Relaxed structures: amorphous Si39Zr31Ta30 oxide

A learned potential made each cell by melting and quenching, and DFT then relaxed it at 0 K.

A cell of the glass, with its volume free (O69Si12Ta10Zr10), relaxed in r2SCAN+rVV10:
101
Lattice="11.138 0 0 0 11.138 0 0 0 11.138" pbc="T T T"
O 4.156 6.167 0.132
O 10.586 10.993 0.292
O 8.117 8.745 0.443
O 6.198 4.45 0.647
Si 2.373 8.531 0.777
Zr 8.687 10.576 0.918
Ta 6.992 2.651 1.025
Zr 1.776 3.237 1.015
Ta 11.014 6.159 1.149
O 1.529 7.098 1.181
O 7.594 0.957 1.515
O 1.602 9.738 1.455
O 3.701 8.265 1.652
Zr 0.759 0.252 1.982
O 2.751 1.417 2.004
O 0.156 2.244 2.121
O 0.083 4.556 2.055
Zr 3.651 6.338 2.145
O 8.45 3.442 2.237
O 2.866 4.307 2.448
O 10.072 6.899 2.627
O 5.374 10.86 2.646
O 9.928 10.719 2.684
O 5.818 2.346 2.976
Ta 4.163 1.076 3.122
Ta 10.006 3.272 3.154
O 5.224 6.22 3.263
O 6.643 8.281 3.712
O 7.776 5.959 3.79
O 1.115 0.111 3.939
O 2.611 6.342 4.038
Si 9.339 6.314 3.976
Si 9.318 0.102 4.121
O 7.736 10.983 4.07
O 9.706 1.703 4.2
O 9.992 4.845 4.225
Si 6.43 6.756 4.211
Zr 6.018 9.993 4.368
O 3.622 10.815 4.392
O 3.83 2.383 4.531
Zr 3.061 4.359 4.636
O 1.958 8.803 4.716
Si 2.102 10.415 4.885
Ta 6.015 2.629 4.955
O 5.353 4.375 4.963
O 9.491 7.404 5.168
O 9.924 10.433 5.402
O 5.683 0.715 5.548
O 7.796 2.957 5.513
O 1.323 3.842 5.457
O 4.573 8.497 5.638
Ta 2.994 7.497 5.662
O 6.214 6.666 5.858
O 7.281 9.221 6.186
O 3.545 5.594 6.259
O 1.837 10.822 6.422
Ta 9.183 8.687 6.55
O 10.007 4.147 6.608
Si 0.369 3.498 6.732
O 0.127 1.912 6.827
O 5.323 2.773 6.839
Si 8.48 3.659 6.859
Zr 5.46 4.96 7.062
Zr 11.118 11.134 7.091
O 10.983 8.918 7.159
O 7.437 4.796 7.284
O 2.324 7.833 7.336
Zr 5.937 8.284 7.393
Ta 5.123 0.75 7.479
O 4.822 10.066 7.615
O 9.06 10.474 7.783
O 8.629 7.584 7.953
O 8.52 2.57 8.068
O 1.053 4.039 8.123
O 6.768 0.626 8.245
O 5.338 6.54 8.419
Si 7.829 10.649 8.823
O 4.085 1.55 8.878
Zr 0.984 8.363 8.851
O 0.494 6.453 9.014
O 7.086 9.19 9.026
O 0.674 10.797 9.026
O 5.155 3.989 9.217
Si 0.324 4.893 9.311
O 9.921 4.351 9.382
Si 9.239 2.884 9.485
O 10.421 1.798 9.611
O 10.302 8.618 9.844
Si 4.469 2.654 10.009
Ta 8.637 7.786 10.049
O 8.295 0.078 10.221
Si 0.226 0.653 10.232
O 7.182 6.511 10.243
O 2.346 8.611 10.318
Ta 5.609 5.543 10.364
O 8.205 2.875 10.719
O 3.256 3.271 10.839
O 0.86 4.692 10.861
O 1.356 1.359 11.132
O 5.543 2.001 11.054
O 9.65 6.41 11.077

A cell of the glass, with its volume free (O71Si13Ta10Zr10), relaxed in r2SCAN+rVV10:
104
Lattice="11.3481 0 0 0 11.3481 0 0 0 11.3481" pbc="T T T"
Ta 5.723 1.107 0.174
Si 10.231 6.771 0.238
O 6.719 8.601 0.241
Zr 8.626 3.527 0.296
O 10.302 2.477 0.623
O 3.787 4.709 0.801
O 9.567 5.398 0.883
O 9.436 10.161 0.897
O 4.549 11.165 0.882
O 7.057 2.249 1.041
O 6.939 5.899 1.048
O 4.164 2.227 1.268
O 1.672 2.386 1.315
Zr 2.698 0.468 1.378
O 10.975 7.597 1.401
O 0.376 0.33 1.631
Si 0.117 1.949 1.614
Zr 0.082 9.533 1.655
Si 6.816 8.61 1.857
O 2.317 9.822 1.921
O 8.176 7.826 2.293
O 7.143 10.15 2.33
Si 8.695 10.628 2.296
O 8.389 3.869 2.396
Ta 8.226 5.912 2.43
O 8.741 0.886 2.453
Ta 4.326 3.808 2.567
O 5.61 7.928 2.701
O 11.206 2.511 3.145
Ta 7.642 2.217 3.267
O 5.923 3.16 3.272
O 4.49 5.579 3.262
O 9.688 9.977 3.396
Si 2.34 10.061 3.555
O 2.677 0.318 3.653
O 3.139 3.105 3.726
O 9.588 6.273 3.752
Si 5.534 6.69 3.777
O 0.778 9.679 3.78
O 6.984 5.915 3.959
O 6.843 0.841 4.349
O 3.283 9.103 4.418
O 8.886 2.637 4.647
Ta 10.786 2.64 4.955
O 10.709 4.64 5.097
O 5.075 7.33 5.181
O 5.733 9.867 5.193
Zr 10.636 10.223 5.206
O 11.093 0.797 5.324
Zr 3.025 1.884 5.43
Si 6.041 0.078 5.548
Ta 9.125 5.888 5.535
Si 4.53 8.833 5.462
O 1.32 3.284 5.649
O 4.633 0.804 5.736
O 1.83 6.276 6.048
O 8.424 7.534 6.064
O 0.402 9.02 6.299
O 8.116 4.561 6.479
O 4.019 3.225 6.646
Ta 0.675 4.911 6.598
O 9.179 10.089 6.669
O 6.921 0.072 6.901
O 2.044 0.877 6.92
O 10.478 6.263 6.917
O 3.782 8.849 6.891
Zr 1.94 8.065 6.983
O 10.708 3.299 7.14
O 9.189 1.361 7.263
Si 8.417 11.298 7.485
Zr 9.07 7.878 7.942
O 6.536 2.627 8.109
Si 10.06 2.32 8.236
O 5.772 4.958 8.18
Ta 4.747 3.288 8.342
Ta 7.557 4.278 8.31
O 1.175 5.122 8.408
Ta 1.663 0.901 8.748
O 8.266 6.126 8.666
O 2.848 2.451 8.839
O 1.317 7.901 8.83
O 1.307 10.389 8.761
O 11.269 1.541 9.004
O 7.51 8.478 9.047
O 8.556 11.046 9.045
O 10.306 9.009 9.156
O 9.099 3.144 9.266
Si 0.545 9.158 9.532
O 3.868 4.455 9.727
Si 1.148 5.481 10.003
O 4.966 2.055 10.085
O 7.37 4.533 10.332
O 11.13 6.263 10.348
O 5.049 6.693 10.547
Zr 7.041 6.711 10.453
Zr 8.273 9.733 10.49
O 2.399 6.353 10.597
O 2.334 0.858 10.681
O 1.225 4.035 10.709
Si 3.86 5.698 10.813
Zr 2.862 2.947 10.932
O 8.975 7.573 10.959
O 6.963 11.247 10.953
O 0.677 9.437 11.099

A cell of the glass, with its volume free (O71Si13Ta10Zr10), relaxed in r2SCAN+rVV10:
104
Lattice="11.4002 0 0 0 11.4002 0 0 0 11.4002" pbc="T T T"
Zr 1.571 8.365 0.043
O 4.304 2.643 0.168
Si 6.833 4.506 0.33
Zr 9.191 6.868 0.277
O 11.1 1.918 0.49
O 8.067 3.416 0.455
Zr 10.254 3.769 0.537
O 0.812 4.479 0.468
O 7.451 5.944 0.558
O 3.021 6.703 0.626
O 3.569 9.031 0.623
O 8.713 8.928 0.678
Si 4.365 7.627 0.859
O 5.633 0.006 0.974
O 0.741 7.306 1.546
Zr 3.16 10.944 1.464
Ta 1.707 5.532 1.635
Zr 10.007 0.594 1.697
O 6.066 3.955 1.695
O 1.425 9.907 1.731
O 9.97 5.506 1.923
O 3.268 4.536 1.959
O 2.99 1.456 2.121
Ta 4.17 2.879 2.081
O 9.537 2.7 2.235
O 5.063 7.505 2.298
Si 8.596 9.1 2.285
Ta 7.619 2.711 2.408
O 7.975 0.799 2.484
O 7.108 9.661 2.652
O 9.887 9.966 2.71
O 8.351 7.561 2.763
O 5.738 1.826 2.858
Ta 6.105 11.301 3.015
O 11.305 0.893 3.108
O 4.406 10.59 3.125
O 0.797 5.217 3.261
Si 10.648 5.802 3.433
Zr 0.548 8.92 3.404
Zr 6.528 7.551 3.666
O 10.748 7.362 3.835
O 3.767 3.195 3.999
O 7.564 3.43 4.062
O 6.484 5.747 4.362
O 2.108 8.114 4.405
O 9.959 4.95 4.621
O 0.566 10.397 4.702
O 6.671 11.265 4.832
Ta 0.171 0.873 4.977
O 10.297 2.36 5.168
O 1.79 1.708 5.334
O 6.761 8.696 5.305
Ta 3.561 2.526 5.681
Ta 6.757 4.359 5.655
Si 9.935 3.807 5.788
Si 2.715 8.274 5.888
O 5.477 3.069 5.97
O 3.463 9.7 6.047
Si 6.92 10.155 6.005
O 4.136 0.812 6.212
O 3.871 7.128 6.157
O 8.418 3.943 6.456
O 10.754 0.196 6.614
O 8.377 10.39 6.684
O 2.897 3.892 6.787
O 5.968 5.569 6.923
O 10.915 4.092 7.038
Si 4.204 10.79 6.962
O 1.571 8.205 7.073
O 5.777 10.402 7.139
Si 4.768 6.542 7.378
Si 9.718 10.784 7.495
O 10.798 6.663 8.126
O 5.494 7.768 8.168
O 10.321 9.433 8.245
Si 3.06 4.319 8.354
O 3.804 5.756 8.414
O 3.514 10.919 8.406
Ta 0.437 8.096 8.605
O 9.524 0.239 8.896
Zr 11.135 4.794 8.856
O 4.025 3.162 8.969
O 1.312 0.861 9.066
O 1.638 4.356 9.066
O 7.487 10.027 9.46
Si 2.357 11.094 9.516
Ta 6.353 8.359 9.715
O 1.516 9.69 9.68
O 5.964 1.58 9.84
O 10.361 3.119 9.818
O 1.513 7.135 9.818
Zr 11.01 1.225 9.961
O 8.104 7.658 9.993
Si 5.047 2.895 10.17
Zr 9.388 9.819 10.288
O 5.319 9.862 10.306
O 5.991 4.224 10.384
O 10.018 5.453 10.601
O 10.798 8.282 10.589
Ta 6.48 11.36 10.685
O 2.943 0.081 10.962
O 5.427 7.37 11.056
O 10.712 11.003 11.276
O 8.226 0.113 11.375

A cell of the glass, with its volume free (O71Si13Ta10Zr10), relaxed in r2SCAN+rVV10:
104
Lattice="11.1829 0 0 0 11.1829 0 0 0 11.1829" pbc="T T T"
Si 3.25 10.766 0.016
O 1.26 2.951 0.124
O 4.819 0.04 0.189
O 6.612 8.975 0.473
O 9.748 2.626 0.704
O 10.075 5.443 0.657
Zr 2.358 6.832 0.701
O 3.707 5.102 0.784
O 8.549 7.382 0.896
O 6.965 0.833 1.068
Ta 7.943 2.573 1.334
O 10.747 10.947 1.272
O 3.445 2.23 1.407
O 2.85 10.814 1.602
O 7.897 4.32 2.009
O 1.64 8.375 2.016
O 5.804 2.761 2.133
O 1.526 5.545 2.065
Si 6.596 9.067 2.13
Zr 4.927 0.741 2.228
Ta 4.323 3.961 2.202
Zr 8.781 6.008 2.359
Zr 1.023 10.632 2.515
O 5.366 9.958 2.582
O 3.766 7.374 2.748
O 6.41 7.551 2.684
O 8.051 9.572 2.705
O 8.648 1.827 3
O 5.283 5.3 3.159
O 0.886 1.123 3.447
O 10.445 6.162 3.362
Si 2.393 8.007 3.429
Si 0.792 5.69 3.483
Si 5.162 6.862 3.469
O 3.194 3.62 3.594
O 11.028 9.492 3.815
O 6.287 0.723 3.911
O 3.61 0.825 3.976
O 7.824 6.003 4.211
Ta 9.246 9.645 4.177
O 1.597 6.889 4.282
O 2.683 9.364 4.264
O 0.707 4.263 4.377
Ta 7.731 1.504 4.613
Zr 2.056 2.298 4.604
O 7.311 3.258 4.973
O 5.026 7.273 5.027
O 9.23 0.117 5.139
O 8.82 8.283 5.257
Ta 3.419 10.764 5.459
Ta 7.711 5.021 5.714
Si 11.083 3.966 5.84
O 9.561 4.377 5.847
O 1.837 0.368 5.909
O 0.092 2.338 5.908
O 3.251 5.657 6.08
O 5.854 5.119 6.179
O 4.736 0.721 6.317
O 2.649 3.115 6.346
Si 4.731 6.267 6.319
O 7.251 1.162 6.579
Zr 10.935 0.395 6.726
O 7.053 9.607 6.759
O 0.775 4.817 6.91
O 4.183 9.611 6.868
Si 2.42 4.582 6.994
O 8.097 6.316 7.082
O 10.221 9.446 7.148
Zr 8.524 8.169 7.378
Ta 5.854 10.817 7.415
O 4.809 7.015 7.756
O 9.504 1.095 7.87
Si 8.008 1.648 7.941
O 1.908 8.219 8.091
O 0.829 10.788 8.144
O 8.063 3.246 8.217
O 2.852 4.863 8.498
Ta 0.293 8.991 8.58
O 10.171 7.399 8.828
Zr 3.79 8.457 8.78
O 6.927 0.784 8.869
O 5.995 4.559 8.912
O 5.317 10.019 9.098
O 7.514 8.409 9.158
Si 7.429 4.158 9.448
O 10.678 3.867 9.688
Zr 4.312 5.042 9.828
O 8.318 5.563 9.79
Ta 10.464 5.715 10.116
O 10.875 1.132 10.192
O 3.826 3.127 10.23
O 3.573 6.978 10.21
O 11.099 9.606 10.321
O 2.522 0.834 10.475
O 0.933 6.516 10.527
O 2.946 9.387 10.474
Ta 7.376 7.258 10.641
Zr 6.76 10.807 10.624
O 8.759 10.768 10.611
O 7.386 3.189 10.737
Si 10.94 2.639 10.782
O 5.942 6.234 10.939
Si 10.331 10.939 10.893
Si 2.755 2.325 11.092

A cell of the glass, with its volume free (O71Si13Ta10Zr10), relaxed in r2SCAN+rVV10:
104
Lattice="11.5805 0 0 0 11.5805 0 0 0 11.5805" pbc="T T T"
O 6.59 1.245 0.112
O 6.097 7.893 0.145
Ta 1.08 8.67 0.084
O 9.484 5.147 0.236
Zr 7.608 6.596 0.244
O 0.379 6.814 0.193
Zr 2.282 0.6 0.367
Ta 9.312 9.616 0.355
O 2.689 4.275 0.454
Zr 8.42 1.65 0.695
Si 1.218 3.698 0.823
O 9.225 7.711 0.865
O 1.285 2.133 1.123
O 7.613 10.031 1.065
Zr 4.496 4.054 1.24
O 3.967 8.786 1.218
Ta 5.83 9.358 1.45
Zr 10.752 5.968 1.591
O 7.043 5.41 1.787
O 10.424 10.091 1.82
O 8.448 3.186 1.909
O 0.438 4.518 1.983
O 1.144 8.928 1.986
O 2.832 11.556 2.219
O 4.52 2.417 2.301
O 8.541 0.534 2.404
O 4.213 5.561 2.452
Si 7.985 4.476 2.726
O 5.097 10.512 2.8
O 6.56 8.272 2.899
Zr 3.018 9.495 2.964
O 11.155 7.272 3.12
O 9.271 5.406 3.205
Ta 11.107 9.294 3.42
Zr 4.382 0.825 3.476
O 9.129 8.554 3.536
O 3.266 7.682 3.783
Si 3.896 6.19 3.898
O 7.215 3.92 4.05
Si 7.613 8.713 4.017
O 6.375 1.256 4.145
O 1.119 10.131 4.125
Ta 8.501 0.16 4.173
O 10.129 10.891 4.316
O 7.398 10.201 4.607
O 5.347 6.269 4.662
Zr 9.82 6.81 4.717
O 3.032 5.135 4.796
O 3.394 10.5 4.805
Si 7.077 2.531 4.888
O 3.554 1.732 5.005
O 7.678 7.449 5.15
O 8.545 1.809 5.16
O 10.971 8.485 5.236
Si 1.928 10.476 5.54
Si 6.282 6.794 5.82
O 1.583 0.364 6.141
O 6.333 2.964 6.243
Si 2.655 1.585 6.328
O 10.762 6.215 6.26
O 1.747 6.528 6.462
O 5.585 8.046 6.539
O 1.919 3.028 6.564
O 1.515 9.317 6.588
Ta 2.603 4.802 6.667
O 6.809 5.582 6.755
Ta 0.368 7.737 6.886
O 4.425 4.63 7.064
Si 5.983 4.226 7.179
O 5.065 10.6 7.212
O 3.582 1.209 7.615
O 10.129 8.458 7.642
Si 5.809 9.22 7.631
O 7.411 9.596 7.618
Si 4.369 11.571 8.326
Ta 9.058 9.601 8.511
O 2.204 5.041 8.552
O 9.954 11.249 8.618
O 6.319 3.762 8.662
O 0.646 7.508 8.727
O 10.461 2.5 9.019
O 5.301 8.655 9.048
O 5.553 0.589 9.299
O 10.722 5.319 9.278
O 3.451 10.628 9.266
Zr 1.057 5.935 9.854
Ta 10.642 0.898 9.996
Si 6.858 4.177 10.114
O 7.428 5.703 10.075
O 8.587 8.949 10.174
Ta 10.089 3.944 10.338
O 0.801 0.612 10.397
O 8.165 3.235 10.466
Zr 3.983 9.104 10.486
O 2.447 7.709 10.59
Si 5.363 0.589 10.917
O 11.121 9.397 10.945
O 0.406 4.097 11.005
O 5.708 4.084 11.228
O 9.332 11.518 11.193
O 3.965 1.347 11.264
O 2.248 10.155 11.434
O 5.237 10.598 11.438
O 10.264 2.206 11.49

A cell of the glass, with its volume free (O69Si12Ta10Zr10), relaxed in r2SCAN+rVV10:
101
Lattice="11.097 0 0 0 11.097 0 0 0 11.097" pbc="T T T"
O 9.055 5.854 0.04
O 0.496 5.137 0.077
O 1.583 10.009 0.072
Zr 10.282 1.655 0.199
O 3.918 0.483 0.255
O 10.929 7.666 0.328
Si 2.37 0.162 0.738
O 6.335 2.472 0.737
Si 10.491 6.151 0.707
O 1.383 1.484 0.77
O 4.752 7.196 1.097
O 9.622 10.126 1.075
O 7.037 9.007 1.23
Zr 2.051 3.532 1.359
Zr 5.15 1.503 2.06
O 9.738 1.549 2.078
O 3.642 2.69 2.128
O 0.251 3.471 2.316
O 10.416 5.952 2.348
O 2.688 10.827 2.286
Zr 5.429 8.582 2.392
O 5.397 10.555 2.524
Si 9.795 9.96 2.725
O 2.198 5.018 2.767
O 7.155 1.538 3.058
O 0.22 10.339 3.057
O 9.483 8.482 3.242
Si 8.764 1.559 3.319
Ta 0.49 4.876 3.499
Si 1.695 10.725 3.553
O 8.803 10.954 3.684
O 6.744 8.809 3.916
O 1.034 7.001 4.123
O 4.983 1.175 4.246
O 7.637 5.937 4.224
O 1.645 1.06 4.256
O 4.426 7.799 4.265
Zr 6.566 10.948 4.335
O 9.227 2.574 4.46
O 2.289 9.537 4.475
Zr 9.294 7.065 4.593
O 10.231 5.273 4.946
O 0.666 3.392 5.039
O 5.978 3.817 4.967
Ta 2.457 7.711 4.983
Si 1.672 2.149 5.435
Si 6.991 4.986 5.368
O 2.976 5.738 5.415
Ta 5.977 8.16 5.632
O 3.14 2.715 5.692
O 5.545 9.937 5.834
Zr 5.079 2.259 5.932
O 7.907 8 5.879
O 7.044 1.16 5.976
Ta 9.869 3.561 6.096
O 5.981 6.07 6.184
O 8.176 4.436 6.354
O 10.204 7.655 6.454
O 1.011 1.382 6.732
O 1.696 8.023 6.685
Ta 4.104 5.6 6.821
O 4.244 7.626 6.926
O 9.408 1.914 7.018
Si 8.072 1.007 7.272
O 8.426 10.537 7.418
O 4.888 3.944 7.476
Si 0.348 7.706 7.525
O 4.75 1.059 7.576
O 10.921 4.07 7.555
O 6.385 8.414 7.797
Zr 8.647 8.533 7.769
Si 4.845 8.387 8.31
O 2.331 3.045 8.421
O 3.03 5.48 8.35
O 0.548 6.483 8.515
O 10.871 8.918 8.462
O 4.06 9.749 8.511
Ta 1.022 1.525 8.629
O 7.395 1.719 8.584
O 8.559 6.706 8.633
O 2.501 0.594 9.232
Zr 1.008 4.687 9.188
Ta 4.45 0.364 9.259
Ta 4.003 3.812 9.305
O 7.349 4.463 9.603
O 4.498 7.488 9.577
O 10.882 0.361 9.683
O 4.988 2.305 9.752
O 0.233 2.813 9.818
O 8.734 9.176 9.848
Si 7.99 5.943 9.929
O 6.085 10.604 10.052
Ta 7.386 2.662 10.286
O 4.89 5.088 10.398
Zr 10.916 9.376 10.501
O 2.613 4.03 10.614
O 6.79 6.847 10.554
Si 5.213 6.636 10.759
O 8.292 0.832 10.918
O 9.053 3.16 10.943
Ta 7.655 10.135 10.985
